Relaxed structures from a DFT study of Th at the Σ3 (112)[1-10] symmetric tilt grain boundary in fcc Ir

They can include metastable forms and reference structures, such as a clean host or a free molecule. Learned potentials proposed many of the starting structures, and made any amorphous part.

A slab (127 Ir and 1 Th atoms), relaxed in r2SCAN with the first 16 atoms held:
128
Lattice="5.4376 6.6597 0 -5.4376 6.6597 0 0 0 37.24" pbc="T T F"
Ir -2.042 2.775 17.245
Ir 0.677 2.776 17.245
Ir -2.042 9.435 17.245
Ir 0.677 9.435 17.245
Ir -3.402 4.942 18.081
Ir -0.683 4.942 18.081
Ir 2.036 4.942 18.081
Ir -0.683 11.602 18.081
Ir -0.683 1.612 19.157
Ir -3.402 8.273 19.157
Ir -0.683 8.272 19.157
Ir 2.036 8.272 19.157
Ir -4.761 6.105 19.993
Ir -2.042 6.105 19.993
Ir 0.677 6.106 19.993
Ir 3.396 6.105 19.993
Ir -2.045 5.1 6.496
Ir 0.674 5.1 6.496
Ir 3.393 5.1 6.496
Ir 0.674 11.759 6.496
Ir -3.404 7.23 7.212
Ir -0.685 7.23 7.212
Ir 2.034 7.23 7.212
Ir 4.752 7.23 7.212
Ir -2.045 2.77 7.837
Ir 0.674 2.77 7.837
Ir -2.045 9.429 7.837
Ir 0.674 9.429 7.837
Ir -3.405 4.986 8.716
Ir -0.686 4.986 8.716
Ir 2.033 4.986 8.716
Ir -0.686 11.645 8.717
Ir -4.764 7.243 9.529
Ir -2.045 7.243 9.529
Ir 0.673 7.243 9.529
Ir 3.392 7.243 9.529
Ir -0.685 2.788 10.233
Ir 2.033 2.788 10.233
Ir -0.685 9.447 10.233
Ir 2.034 9.448 10.233
Ir -2.044 4.993 11.042
Ir 0.675 4.993 11.042
Ir 3.394 4.993 11.043
Ir 0.675 11.653 11.043
Ir -3.403 7.212 11.854
Ir -0.684 7.212 11.854
Ir 2.034 7.212 11.854
Ir 4.753 7.212 11.854
Ir -2.043 2.789 12.585
Ir 0.676 2.789 12.585
Ir -2.043 9.448 12.585
Ir 0.676 9.448 12.585
Ir -3.404 5.007 13.41
Ir -0.685 5.007 13.41
Ir 2.034 5.007 13.41
Ir -0.685 11.667 13.41
Ir -4.761 7.215 14.217
Ir -2.042 7.215 14.217
Ir 0.676 7.215 14.216
Ir 3.395 7.215 14.217
Ir -0.683 2.771 14.918
Ir 2.035 2.772 14.917
Ir -0.683 9.431 14.918
Ir 2.035 9.431 14.917
Ir -2.042 5.003 15.782
Ir 0.677 5.003 15.782
Ir 3.396 5.003 15.782
Ir 0.677 11.663 15.782
Ir -3.402 7.196 16.61
Ir -0.683 7.197 16.609
Ir 2.036 7.196 16.61
Ir 4.755 7.196 16.609
Ir -0.683 3.868 20.644
Ir 2.038 3.866 20.635
Ir -0.683 10.527 20.629
Ir 2.034 10.525 20.635
Ir 0.678 1.673 21.461
Ir -2.041 8.334 21.456
Ir 0.676 8.334 21.456
Ir 3.395 8.332 21.46
Ir -3.403 6.103 22.313
Ir -0.683 6.103 22.315
Ir 2.036 6.103 22.313
Ir 4.755 6.099 22.315
Ir -2.047 3.887 23.033
Ir 0.68 3.887 23.032
Ir -2.04 10.544 23.025
Ir 0.674 10.543 23.025
Ir -0.685 1.672 23.836
Ir -3.401 8.333 23.831
Ir -0.685 8.339 23.84
Ir 2.031 8.333 23.831
Ir -4.762 6.113 24.648
Ir -2.043 6.123 24.638
Ir 0.675 6.123 24.639
Ir 3.395 6.112 24.648
Ir -0.685 3.893 25.381
Ir 2.033 3.883 25.375
Ir -0.684 10.547 25.406
Ir 2.035 10.543 25.374
Ir 0.681 1.668 26.192
Ir -2.033 8.332 26.2
Ir 0.664 8.332 26.2
Ir 3.388 8.327 26.192
Ir -3.396 6.117 26.992
Ir -0.685 6.111 26.986
Ir 2.027 6.117 26.992
Ir 4.752 6.094 27.015
Ir -2.049 3.913 27.688
Ir 0.677 3.913 27.688
Ir -2.029 10.569 27.784
Ir 0.659 10.57 27.783
Ir -0.687 1.657 28.506
Ir -3.368 8.341 28.515
Ir 1.997 8.342 28.515
Ir -0.686 8.328 28.572
Ir -4.755 6.136 29.34
Ir 3.385 6.136 29.34
Ir -2.037 6.074 29.354
Ir 0.668 6.074 29.354
Ir 1.945 3.85 30.039
Ir -0.685 3.9 30.05
Ir 2.123 10.51 30.039
Ir 0.64 1.731 30.759
Ir -2.092 8.378 30.797
Ir 0.722 8.378 30.797
Ir 3.427 8.392 30.76
Th -0.685 10.806 30.948

A slab (128 Ir and 1 Th atoms), relaxed in r2SCAN with the first 16 atoms held:
129
Lattice="5.4376 6.6597 0 -5.4376 6.6597 0 0 0 37.24" pbc="T T F"
Ir -2.042 2.775 17.245
Ir 0.677 2.776 17.245
Ir -2.042 9.435 17.245
Ir 0.677 9.435 17.245
Ir -3.402 4.942 18.081
Ir -0.683 4.942 18.081
Ir 2.036 4.942 18.081
Ir -0.683 11.602 18.081
Ir -0.683 1.612 19.157
Ir -3.402 8.273 19.157
Ir -0.683 8.272 19.157
Ir 2.036 8.272 19.157
Ir -4.761 6.105 19.993
Ir -2.042 6.105 19.993
Ir 0.677 6.106 19.993
Ir 3.396 6.105 19.993
Ir -2.045 5.098 6.495
Ir 0.674 5.098 6.495
Ir 3.393 5.098 6.495
Ir 0.674 11.758 6.495
Ir -3.404 7.229 7.211
Ir -0.685 7.229 7.212
Ir 2.034 7.229 7.212
Ir 4.752 7.229 7.212
Ir -2.045 2.768 7.837
Ir 0.674 2.768 7.837
Ir -2.045 9.428 7.837
Ir 0.674 9.428 7.837
Ir -3.405 4.985 8.716
Ir -0.686 4.985 8.716
Ir 2.032 4.985 8.716
Ir -0.686 11.644 8.716
Ir -4.764 7.242 9.529
Ir -2.045 7.242 9.529
Ir 0.674 7.242 9.529
Ir 3.392 7.242 9.529
Ir -0.685 2.787 10.233
Ir 2.034 2.787 10.232
Ir -0.685 9.447 10.233
Ir 2.033 9.447 10.232
Ir -2.044 4.992 11.042
Ir 0.675 4.992 11.042
Ir 3.394 4.992 11.042
Ir 0.675 11.652 11.042
Ir -3.403 7.211 11.855
Ir -0.684 7.211 11.855
Ir 2.034 7.211 11.855
Ir 4.753 7.211 11.855
Ir -2.043 2.788 12.585
Ir 0.676 2.788 12.585
Ir -2.043 9.447 12.585
Ir 0.676 9.448 12.585
Ir -3.404 5.006 13.409
Ir -0.685 5.007 13.41
Ir 2.034 5.007 13.41
Ir -0.685 11.666 13.41
Ir -4.761 7.215 14.217
Ir -2.042 7.215 14.217
Ir 0.676 7.215 14.217
Ir 3.395 7.215 14.217
Ir -0.683 2.771 14.918
Ir 2.035 2.771 14.918
Ir -0.683 9.431 14.918
Ir 2.035 9.431 14.918
Ir -2.042 5.003 15.782
Ir 0.677 5.003 15.782
Ir 3.396 5.003 15.783
Ir 0.677 11.662 15.783
Ir -3.402 7.197 16.609
Ir -0.683 7.197 16.61
Ir 2.036 7.197 16.61
Ir 4.755 7.197 16.61
Ir -0.684 3.868 20.635
Ir 2.036 3.868 20.636
Ir -0.682 10.528 20.635
Ir 2.036 10.527 20.637
Ir 0.677 1.672 21.457
Ir -2.042 8.332 21.457
Ir 0.677 8.332 21.456
Ir 3.396 8.332 21.457
Ir -3.402 6.097 22.323
Ir -0.681 6.098 22.318
Ir 2.035 6.095 22.317
Ir 4.752 6.098 22.318
Ir -2.042 3.88 23.03
Ir 0.677 3.882 23.027
Ir -2.043 10.542 23.027
Ir 0.675 10.539 23.03
Ir -0.686 1.673 23.83
Ir -3.404 8.338 23.833
Ir -0.684 8.332 23.83
Ir 2.034 8.332 23.83
Ir -4.757 6.114 24.64
Ir -2.049 6.113 24.64
Ir 0.675 6.117 24.651
Ir 3.395 6.117 24.652
Ir -0.684 3.879 25.389
Ir 2.034 3.886 25.4
Ir -0.686 10.539 25.389
Ir 2.034 10.542 25.398
Ir 0.677 1.663 26.188
Ir -2.047 8.322 26.187
Ir 0.672 8.318 26.198
Ir 3.395 8.318 26.198
Ir -3.404 6.096 26.998
Ir -0.701 6.112 26.973
Ir 2.033 6.108 27.003
Ir 4.768 6.112 26.973
Ir -2.037 3.905 27.732
Ir 0.68 3.912 27.735
Ir -2.053 10.572 27.734
Ir 0.663 10.564 27.732
Ir -0.678 1.653 28.522
Ir -3.405 8.279 28.5
Ir -0.695 8.312 28.523
Ir 2.033 8.306 28.529
Ir -4.764 6.105 29.401
Ir -2.047 6.104 29.4
Ir 0.651 6.123 29.432
Ir 3.415 6.122 29.43
Ir 2.033 10.565 30.043
Ir -0.679 3.924 30.058
Ir 2.035 3.873 30.14
Ir -0.691 10.585 30.057
Ir 0.666 1.754 30.752
Ir -2.038 8.415 30.752
Ir 0.672 8.422 30.773
Ir 3.393 8.421 30.773
Th 2.032 6.105 31.878

A slab (127 Ir and 1 Th atoms), relaxed in r2SCAN with the first 16 atoms held:
128
Lattice="5.4376 6.6597 0 -5.4376 6.6597 0 0 0 37.24" pbc="T T F"
Ir -2.042 2.775 17.245
Ir 0.677 2.776 17.245
Ir -2.042 9.435 17.245
Ir 0.677 9.435 17.245
Ir -3.402 4.942 18.081
Ir -0.683 4.942 18.081
Ir 2.036 4.942 18.081
Ir -0.683 11.602 18.081
Ir -0.683 1.612 19.157
Ir -3.402 8.273 19.157
Ir -0.683 8.272 19.157
Ir 2.036 8.272 19.157
Ir -4.761 6.105 19.993
Ir -2.042 6.105 19.993
Ir 0.677 6.106 19.993
Ir 3.396 6.105 19.993
Ir -2.045 5.099 6.495
Ir 0.674 5.1 6.495
Ir 3.393 5.099 6.495
Ir 0.674 11.759 6.495
Ir -3.404 7.23 7.211
Ir -0.685 7.23 7.211
Ir 2.034 7.23 7.211
Ir 4.752 7.23 7.211
Ir -2.045 2.769 7.837
Ir 0.674 2.769 7.837
Ir -2.045 9.429 7.837
Ir 0.674 9.429 7.837
Ir -3.405 4.986 8.716
Ir -0.686 4.986 8.716
Ir 2.033 4.986 8.716
Ir -0.686 11.645 8.716
Ir -4.764 7.243 9.529
Ir -2.045 7.243 9.529
Ir 0.674 7.243 9.529
Ir 3.393 7.243 9.529
Ir -0.685 2.788 10.232
Ir 2.034 2.788 10.232
Ir -0.685 9.447 10.232
Ir 2.034 9.447 10.232
Ir -2.044 4.993 11.042
Ir 0.675 4.993 11.042
Ir 3.394 4.993 11.042
Ir 0.675 11.653 11.042
Ir -3.403 7.212 11.854
Ir -0.684 7.212 11.854
Ir 2.034 7.212 11.855
Ir 4.753 7.212 11.855
Ir -2.043 2.788 12.585
Ir 0.676 2.788 12.585
Ir -2.043 9.448 12.585
Ir 0.676 9.448 12.585
Ir -3.404 5.007 13.409
Ir -0.685 5.007 13.409
Ir 2.034 5.007 13.41
Ir -0.685 11.667 13.41
Ir -4.761 7.216 14.216
Ir -2.042 7.216 14.217
Ir 0.676 7.216 14.216
Ir 3.395 7.215 14.217
Ir -0.683 2.772 14.918
Ir 2.035 2.772 14.918
Ir -0.683 9.432 14.918
Ir 2.035 9.431 14.918
Ir -2.042 5.003 15.782
Ir 0.677 5.003 15.782
Ir 3.396 5.003 15.783
Ir 0.677 11.663 15.783
Ir -3.402 7.197 16.61
Ir -0.683 7.197 16.61
Ir 2.036 7.197 16.61
Ir 4.755 7.197 16.61
Ir -0.685 3.869 20.633
Ir 2.037 3.869 20.63
Ir -0.682 10.528 20.629
Ir 2.039 10.528 20.633
Ir 0.678 1.675 21.456
Ir -2.042 8.332 21.456
Ir 0.677 8.335 21.456
Ir 3.396 8.328 21.456
Ir -3.407 6.101 22.326
Ir -0.678 6.101 22.326
Ir 2.038 6.096 22.316
Ir 4.752 6.097 22.316
Ir -2.042 3.879 23.021
Ir 0.676 3.882 23.022
Ir -2.042 10.543 23.027
Ir 0.677 10.542 23.023
Ir -0.688 1.671 23.832
Ir -3.404 8.339 23.83
Ir -0.684 8.339 23.83
Ir 2.037 8.331 23.832
Ir -4.761 6.121 24.642
Ir -2.043 6.124 24.641
Ir 0.676 6.121 24.643
Ir 3.395 6.116 24.656
Ir -0.685 3.884 25.386
Ir 2.036 3.888 25.384
Ir -0.685 10.548 25.384
Ir 2.037 10.543 25.386
Ir 0.669 1.661 26.203
Ir -2.043 8.324 26.196
Ir 0.681 8.321 26.202
Ir 3.394 8.312 26.221
Ir -3.404 6.111 26.972
Ir -0.684 6.111 26.973
Ir 2.049 6.109 27.022
Ir 4.738 6.109 27.02
Ir -2.045 3.917 27.723
Ir 0.694 3.924 27.7
Ir -2.044 10.583 27.719
Ir 0.656 10.584 27.7
Ir -0.698 1.637 28.538
Ir -3.4 8.287 28.506
Ir -0.69 8.285 28.506
Ir 2.045 8.299 28.539
Ir -4.778 6.115 29.377
Ir -2.045 6.107 29.437
Ir 0.69 6.115 29.377
Ir 1.991 3.869 30.031
Ir -0.647 3.956 30.012
Ir -0.641 10.527 30.031
Ir 1.996 10.616 30.012
Ir 0.65 1.75 30.746
Ir -2.045 8.413 30.732
Ir 0.699 8.409 30.747
Th 3.397 6.087 30.906
Ir 3.392 8.615 30.858
